Relaxed surfaces of Ti4Cr2Ge5 (Ibam)

Miller indices refer to the conventional cell with roughly a = 7.8 Å, b = 16.3 Å, c = 5.0 Å. A slab's termination, or an adsorbate's site, needn't be the most stable one. Unless it was free, the lattice is the bulk crystal's, which may come from another functional.

A (110) slab (8 Cr, 20 Ge and 16 Ti atoms), relaxed in PBEsol:
44
Lattice="4.9822 0 0 2.4911 9.0459 0 0 0 28.3636" pbc="T T F"
Ge 2.491 0.04 7.3
Ge 4.982 2.654 7.965
Ti 4.982 0.046 8.13
Ge 2.491 6.495 8.115
Cr 3.765 4.576 8.837
Cr 6.199 4.576 8.837
Ti 2.491 2.105 8.865
Ti 4.982 7.054 8.911
Ge 3.741 9.002 10.48
Ge 6.224 9.002 10.48
Ti 4.982 2.489 10.571
Ge 2.491 3.879 10.804
Ge 4.982 5.325 10.857
Ti 2.491 6.555 10.859
Ti 2.491 1.705 12.006
Ti 4.982 7.372 12.425
Ti 2.491 8.952 12.823
Cr 3.801 4.514 12.916
Cr 6.164 4.514 12.916
Ge 4.982 2.378 13.098
Ge 2.491 6.541 13.553
Ge 2.491 0.311 14.038
Ge 2.491 3.016 14.326
Ge 4.982 5.832 14.811
Ge 4.982 0.95 15.266
Cr 3.672 7.859 15.448
Cr 6.292 7.859 15.448
Ti 4.982 3.422 15.54
Ti 2.491 5.001 15.938
Ti 2.491 1.622 16.358
Ti 4.982 5.818 17.505
Ge 2.491 7.048 17.507
Ge 4.982 8.494 17.559
Ti 4.982 0.839 17.793
Ge 1.25 3.371 17.884
Ge 3.733 3.371 17.884
Ti 2.491 1.222 19.498
Ti 2.491 5.319 19.453
Cr 3.708 7.797 19.527
Cr 6.256 7.797 19.527
Ti 4.982 3.282 20.234
Ge 4.982 5.878 20.248
Ge 4.982 0.674 20.399
Ge 2.491 3.288 21.064

A (010) slab (16 Cr, 40 Ge and 32 Ti atoms), relaxed in PBEsol:
88
Lattice="7.7586 0 0 0 9.9644 0 0 0 31.0437" pbc="T T F"
Ge 0.013 1.306 7.6
Ge 0.013 8.658 7.6
Ti 2.145 0 8.336
Ge 4.77 0 8.322
Ti 5.695 2.524 8.366
Ge 3.07 2.584 8.379
Ti 1.885 4.982 8.404
Ge 4.608 4.982 8.419
Ge 3.07 7.38 8.379
Ti 5.695 7.44 8.366
Ti 0.888 2.538 9.802
Ti 6.87 4.982 9.823
Ti 0.888 7.427 9.802
Ti 6.87 0 9.851
Cr 3.889 1.247 10.427
Cr 3.889 8.718 10.427
Cr 3.881 3.738 10.508
Cr 3.881 6.227 10.508
Ge 1.593 0 10.802
Ge 6.177 2.503 10.821
Ge 1.581 4.982 10.85
Ge 6.177 7.462 10.821
Ge 5.42 0 12.019
Ge 2.333 2.478 12.022
Ge 5.434 4.982 12.042
Ge 2.333 7.487 12.022
Cr 0.002 1.245 12.369
Cr 7.755 3.73 12.382
Cr 7.755 6.235 12.382
Cr 0.002 8.719 12.369
Ti 3.054 0 13.146
Ti 4.702 2.493 13.162
Ti 3.06 4.982 13.17
Ti 4.702 7.472 13.162
Ge 0.762 0 14.34
Ge 7 2.488 14.345
Ge 0.758 4.982 14.337
Ge 7 7.477 14.345
Ti 5.908 0 14.468
Ti 1.851 2.491 14.471
Ti 5.91 4.982 14.483
Ti 1.851 7.474 14.471
Ge 3.879 1.243 15.522
Ge 3.879 3.735 15.522
Ge 3.879 6.23 15.522
Ge 3.879 8.721 15.522
Ti 1.85 0 16.575
Ti 5.907 2.491 16.572
Ti 1.849 4.982 16.561
Ti 5.907 7.474 16.572
Ge 6.997 0 16.703
Ge 0.758 2.488 16.699
Ge 7 4.982 16.706
Ge 0.758 7.477 16.699
Ti 4.705 0 17.898
Ti 3.056 2.493 17.882
Ti 4.698 4.982 17.874
Ti 3.056 7.472 17.882
Cr 7.757 1.245 18.675
Cr 0.003 3.73 18.662
Cr 0.003 6.235 18.662
Cr 7.757 8.719 18.675
Ge 2.339 0 19.024
Ge 5.426 2.478 19.022
Ge 2.325 4.982 19.002
Ge 5.426 7.487 19.022
Ge 6.166 0 20.242
Ge 1.581 2.503 20.223
Ge 6.178 4.982 20.194
Ge 1.581 7.462 20.223
Cr 3.878 3.738 20.535
Cr 3.878 6.227 20.535
Cr 3.87 1.247 20.617
Cr 3.87 8.718 20.617
Ti 0.889 0 21.193
Ti 6.87 2.538 21.241
Ti 0.888 4.982 21.221
Ti 6.87 7.427 21.241
Ge 3.15 4.982 22.624
Ti 5.874 4.982 22.64
Ge 2.988 0 22.722
Ti 5.613 0 22.708
Ti 2.063 2.524 22.677
Ge 4.689 2.584 22.664
Ti 2.063 7.44 22.677
Ge 4.689 7.38 22.664
Ge 7.746 1.306 23.443
Ge 7.746 8.658 23.443

A (001) slab (20 Cr, 50 Ge and 40 Ti atoms), relaxed in PBEsol:
110
Lattice="7.7586 0 0 0 16.3437 0 0 0 27.1555" pbc="T T F"
Ge 0 0 7.314
Cr 7.683 4.839 7.81
Cr 0.076 11.505 7.81
Ge 0.826 6.996 8.133
Ge 6.933 9.347 8.133
Ge 5.339 4.549 8.426
Ge 2.42 11.795 8.426
Ge 4.608 1.433 8.473
Ge 3.151 14.911 8.473
Ti 2.096 0.837 8.558
Ge 1.664 3.393 8.599
Ge 6.095 12.95 8.599
Ti 5.662 15.507 8.558
Ti 6.96 2.357 8.724
Ti 6.029 7.024 8.718
Ti 1.73 9.32 8.718
Ti 0.799 13.987 8.724
Ti 3.003 5.721 8.822
Ti 4.755 10.623 8.822
Ge 3.879 8.172 9.522
Ge 0 0 9.791
Cr 0.036 5.044 9.793
Cr 7.723 11.3 9.793
Cr 3.834 3.203 9.868
Cr 3.925 13.14 9.868
Ge 3.13 1.16 11.048
Ti 1.842 7.172 10.971
Ti 5.917 9.172 10.971
Ge 4.628 15.183 11.048
Ti 5.737 1.065 11.077
Ti 0.822 2.332 11.104
Ge 6.184 3.55 11.083
Ti 4.662 5.861 11.067
Ge 7.017 6.953 11.131
Ge 0.741 9.391 11.131
Ti 3.097 10.483 11.067
Ge 1.575 12.794 11.083
Ti 6.936 14.011 11.104
Ti 2.022 15.279 11.077
Ge 2.249 4.687 11.165
Ge 5.51 11.656 11.165
Ge 0 0 12.322
Cr 3.864 3.141 12.287
Ge 3.879 8.172 12.262
Cr 3.895 13.203 12.287
Cr 7.734 5.022 12.462
Cr 0.025 11.322 12.462
Ti 2.041 1.019 13.578
Ge 4.636 1.209 13.578
Ti 6.93 2.364 13.578
Ge 1.596 3.468 13.578
Ge 5.385 4.658 13.578
Ti 3.034 5.856 13.578
Ge 0.755 7.053 13.578
Ti 5.872 7.101 13.578
Ti 1.887 9.243 13.578
Ge 7.004 9.29 13.578
Ti 4.725 10.488 13.578
Ge 2.373 11.686 13.578
Ge 6.162 12.876 13.578
Ti 0.828 13.98 13.578
Ge 3.122 15.135 13.578
Ti 5.717 15.324 13.578
Cr 7.734 5.022 14.693
Cr 0.025 11.322 14.693
Ge 0 0 14.834
Cr 3.864 3.141 14.868
Ge 3.879 8.172 14.894
Cr 3.895 13.203 14.868
Ge 2.249 4.687 15.991
Ge 7.017 6.953 16.025
Ge 0.741 9.391 16.025
Ge 5.51 11.656 15.991
Ti 5.737 1.065 16.079
Ge 3.13 1.16 16.107
Ti 0.822 2.332 16.051
Ge 6.184 3.55 16.073
Ti 4.662 5.861 16.088
Ti 3.097 10.483 16.088
Ge 1.575 12.794 16.073
Ti 6.936 14.011 16.051
Ge 4.628 15.183 16.107
Ti 2.022 15.279 16.079
Ti 1.842 7.172 16.185
Ti 5.917 9.172 16.185
Cr 3.834 3.203 17.288
Cr 3.925 13.14 17.288
Ge 0 0 17.364
Cr 0.036 5.044 17.363
Cr 7.723 11.3 17.363
Ge 3.879 8.172 17.634
Ti 3.003 5.721 18.334
Ti 4.755 10.623 18.334
Ti 6.96 2.357 18.432
Ti 6.029 7.024 18.437
Ti 1.73 9.32 18.437
Ti 0.799 13.987 18.432
Ti 2.096 0.837 18.598
Ge 1.664 3.393 18.556
Ge 6.095 12.95 18.556
Ti 5.662 15.507 18.598
Ge 4.608 1.433 18.682
Ge 5.339 4.549 18.73
Ge 2.42 11.795 18.73
Ge 3.151 14.911 18.682
Ge 0.826 6.996 19.022
Ge 6.933 9.347 19.022
Cr 7.683 4.839 19.345
Cr 0.076 11.505 19.345
Ge 0 0 19.841

A (011) slab (12 Cr, 30 Ge and 24 Ti atoms), relaxed in PBEsol:
66
Lattice="7.7586 0 0 -3.8793 8.5431 0 0 0 28.4504" pbc="T T F"
Ge 2.958 1.94 7.24
Ti 5.434 1.558 7.578
Cr 0.122 5.686 7.829
Ge -0.057 0.484 8.039
Ti 0.825 3.027 7.99
Ge -1.682 4.016 8.035
Ge -0.641 7.922 8.124
Ge 2.5 5.137 8.316
Ti -2.816 6.36 8.882
Ti 1.86 7.48 9.107
Cr 3.924 3.317 9.182
Ti 1.999 1 9.71
Cr -0.002 5.16 9.711
Ge 4.599 1.033 9.905
Ti -0.87 2.235 10.191
Ge 1.581 3.355 10.521
Ge 3.885 8.203 10.544
Ge 5.511 4.479 10.812
Ti 3.104 5.574 11.141
Cr 3.883 2.701 11.505
Ge 0.768 6.642 11.452
Ti -1.817 6.858 11.482
Ti 5.725 0.229 12.152
Ge 3.12 0.449 12.192
Cr 0.04 4.398 12.263
Ti 0.802 1.508 12.511
Ge 6.152 2.595 12.863
Ge 3.906 7.456 13.004
Ge 2.35 3.726 13.215
Ti 4.723 4.852 13.54
Ge -0.753 6.006 13.877
Ti 1.861 6.081 13.884
Cr 3.886 1.914 13.993
Cr -0.007 3.724 14.457
Ti -1.861 8.1 14.566
Ge 0.753 8.175 14.574
Ti 6.915 0.786 14.911
Ge 1.529 1.912 15.235
Ge 3.853 6.725 15.447
Ge 5.486 3.042 15.587
Ti 3.078 4.129 15.939
Cr 3.84 1.239 16.187
Ge 0.759 5.189 16.258
Ti -1.845 5.409 16.299
Cr -0.004 2.937 16.946
Ti 1.817 7.322 16.968
Ge -0.768 7.539 16.999
Ti 0.775 0.063 17.309
Ge 6.127 1.158 17.639
Ge 2.298 2.282 17.93
Ge 3.874 5.977 17.906
Ti 4.749 3.403 18.26
Ge -0.72 4.604 18.545
Cr 3.881 0.477 18.74
Ti 1.88 4.638 18.74
Cr -0.045 2.321 19.268
Ti -1.86 6.701 19.343
Ti 2.816 7.821 19.568
Ge 1.38 0.501 20.135
Ge 0.641 6.259 20.327
Ge 5.561 1.622 20.415
Ge 3.936 5.153 20.412
Ti 3.054 2.611 20.461
Cr -0.122 8.495 20.622
Ti -1.555 4.079 20.873
Ge 0.922 3.698 21.211
